Relaxed structures from a DFT study of the aqueous cleavage of the Si-N bond of Si(NH2)3-NH2 (a cluster model of silicon nitride) by OH⁻ with N(CH3)4⁺; 3 further explicit waters, its parts already together

They can include metastable forms and fragments. Learned potentials proposed many of the starting structures.

The reactants' complex (4 C, 27 H, 5 N, 4 O and 1 Si atoms, singlet), relaxed in B3LYP-D4 in a continuum of water:
41
pbc="F F F"
N -0.871 -0.82 2.719
Si 0.231 -1.867 1.92
N 1.276 -1.311 0.653
N 1.326 -2.375 3.142
N -0.811 -2.985 1.097
O 1.837 -3.387 -1.29
C -1.125 1.328 -0.614
N -0.485 2.606 -0.163
C -0.243 3.488 -1.35
C 0.821 2.304 0.51
C -1.393 3.303 0.805
O -1.905 -1.928 -1.382
O 0.24 -2.05 -2.941
O 1.691 0.111 -2.917
H -1.712 -0.508 2.239
H -0.518 -0.086 3.33
H 0.823 -0.859 -0.141
H 2.075 -0.744 0.934
H 2.167 -2.89 2.89
H 0.969 -2.692 4.041
H -1.587 -3.374 1.633
H -0.355 -3.741 0.585
H 1.774 -2.767 -0.527
H -2.073 1.569 -1.109
H -1.302 0.7 0.266
H -0.447 0.824 -1.31
H -1.207 3.702 -1.827
H 0.228 4.416 -1.005
H 0.419 2.959 -2.046
H 1.269 3.249 0.837
H 0.627 1.651 1.369
H 1.474 1.799 -0.21
H -1.556 2.644 1.665
H -0.913 4.236 1.124
H -2.343 3.515 0.3
H -1.566 -2.242 -0.512
H -1.11 -1.985 -1.998
H 1.241 -2.946 -1.972
H 0.108 -2.417 -3.826
H 1.12 -0.735 -2.941
H 1.808 0.305 -1.976

The products' complex (4 C, 27 H, 5 N, 4 O and 1 Si atoms, singlet), relaxed in B3LYP-D4 in a continuum of water:
41
pbc="F F F"
N -1.691 -2.69 -0.248
Si -1.773 -1.406 0.919
N -2.915 -1.609 2.245
N -2.513 -0.11 0.037
N -0.331 3.061 0.811
O -0.319 -1.203 1.562
C 0.591 1.345 -2.316
N 1.694 0.416 -1.911
C 2.071 0.681 -0.484
C 2.884 0.639 -2.794
C 1.227 -1.002 -2.05
O -0.003 1.111 2.808
O 1.702 -2.744 1.051
O -2.647 0.811 3.705
H -1.073 -3.475 -0.054
H -2.551 -3.026 -0.677
H -3.884 -1.795 1.981
H -2.645 -2.3 2.946
H -2.122 0.141 -0.869
H -2.775 0.734 0.542
H 0.539 3.355 0.363
H -0.799 3.911 1.132
H -0.916 2.662 0.074
H -0.27 1.168 -1.662
H 0.327 1.14 -3.36
H 0.945 2.377 -2.205
H 2.404 1.722 -0.4
H 1.193 0.506 0.145
H 2.879 -0.005 -0.206
H 3.209 1.681 -2.684
H 2.59 0.438 -3.831
H 3.682 -0.045 -2.483
H 0.949 -1.174 -3.096
H 2.046 -1.668 -1.757
H 0.363 -1.155 -1.394
H -0.094 0.232 2.323
H -0.095 1.806 2.102
H 0.897 -2.152 1.252
H 1.757 -3.35 1.803
H -1.712 1.011 3.467
H -2.821 -0.037 3.214

An intermediate (4 C, 27 H, 5 N, 4 O and 1 Si atoms, singlet), relaxed in B3LYP-D4 in a continuum of water:
41
pbc="F F F"
N -3.364 -1.555 -1.337
Si -2.648 -0.486 -0.112
N -3.218 -0.422 1.58
N -1.356 -1.802 0.286
N -1.331 0.649 -0.502
O -1.591 -1.454 -3.514
C 2 2.296 0.584
N 2.782 1.023 0.463
C 2.131 -0.044 1.292
C 4.183 1.246 0.949
C 2.816 0.591 -0.972
O 0.377 -2.256 -1.676
O -1.263 1.56 2.184
O -3.878 0.758 -0.588
H -3.274 -2.558 -1.186
H -4.324 -1.348 -1.608
H -3.045 -1.237 2.166
H -4.169 -0.093 1.736
H -1.783 -2.685 0.578
H -0.772 -1.523 1.078
H -0.438 0.24 -0.766
H -1.552 1.401 -1.151
H -0.801 -1.748 -3.007
H 1.982 2.594 1.638
H 0.982 2.112 0.223
H 2.492 3.065 -0.024
H 1.109 -0.191 0.929
H 2.12 0.286 2.337
H 2.711 -0.968 1.186
H 4.739 0.306 0.851
H 4.643 2.03 0.336
H 4.141 1.558 2
H 3.383 -0.344 -1.041
H 1.787 0.437 -1.315
H 3.302 1.379 -1.56
H 0.549 -3.209 -1.689
H -0.306 -2.111 -0.9
H -2.012 0.914 2.255
H -1.068 1.428 1.22
H -2.289 -1.433 -2.8
H -3.748 1.594 -0.122

An intermediate (4 C, 27 H, 5 N, 4 O and 1 Si atoms, singlet), relaxed in B3LYP-D4 in a continuum of water:
41
pbc="F F F"
N -3.649 0.025 1.09
Si -2.558 1.096 0.249
N -3.146 2.237 -0.929
N -0.998 1.412 1.016
N -3.32 2.583 1.71
O -1.997 -0.021 -0.918
C 2.74 0.557 0.675
N 2.861 -0.309 -0.542
C 4.132 0.02 -1.265
C 1.694 -0.063 -1.451
C 2.876 -1.75 -0.129
O -0.356 -1.104 2.204
O 0.025 -3.302 -2.176
O -1.065 -2.399 -0.008
H -3.525 -0.973 0.935
H -3.942 0.192 2.049
H -3.835 2.949 -0.704
H -3.295 1.887 -1.872
H -0.21 1.371 0.371
H -0.882 2.234 1.605
H -2.945 3.52 1.539
H -4.34 2.664 1.675
H -1.661 -0.89 -0.561
H 1.811 0.297 1.194
H 3.605 0.37 1.322
H 2.72 1.606 0.356
H 4.1 1.075 -1.561
H 4.975 -0.162 -0.588
H 4.207 -0.623 -2.15
H 0.774 -0.33 -0.919
H 1.811 -0.69 -2.342
H 1.683 0.998 -1.725
H 2.964 -2.369 -1.029
H 3.735 -1.912 0.533
H 1.939 -1.97 0.395
H -0.611 -1.648 1.397
H -3.079 2.344 2.675
H -0.418 -2.836 -2.899
H -0.418 -2.945 -1.323
H -0.571 -0.182 1.911
H -1.831 -2.957 0.189
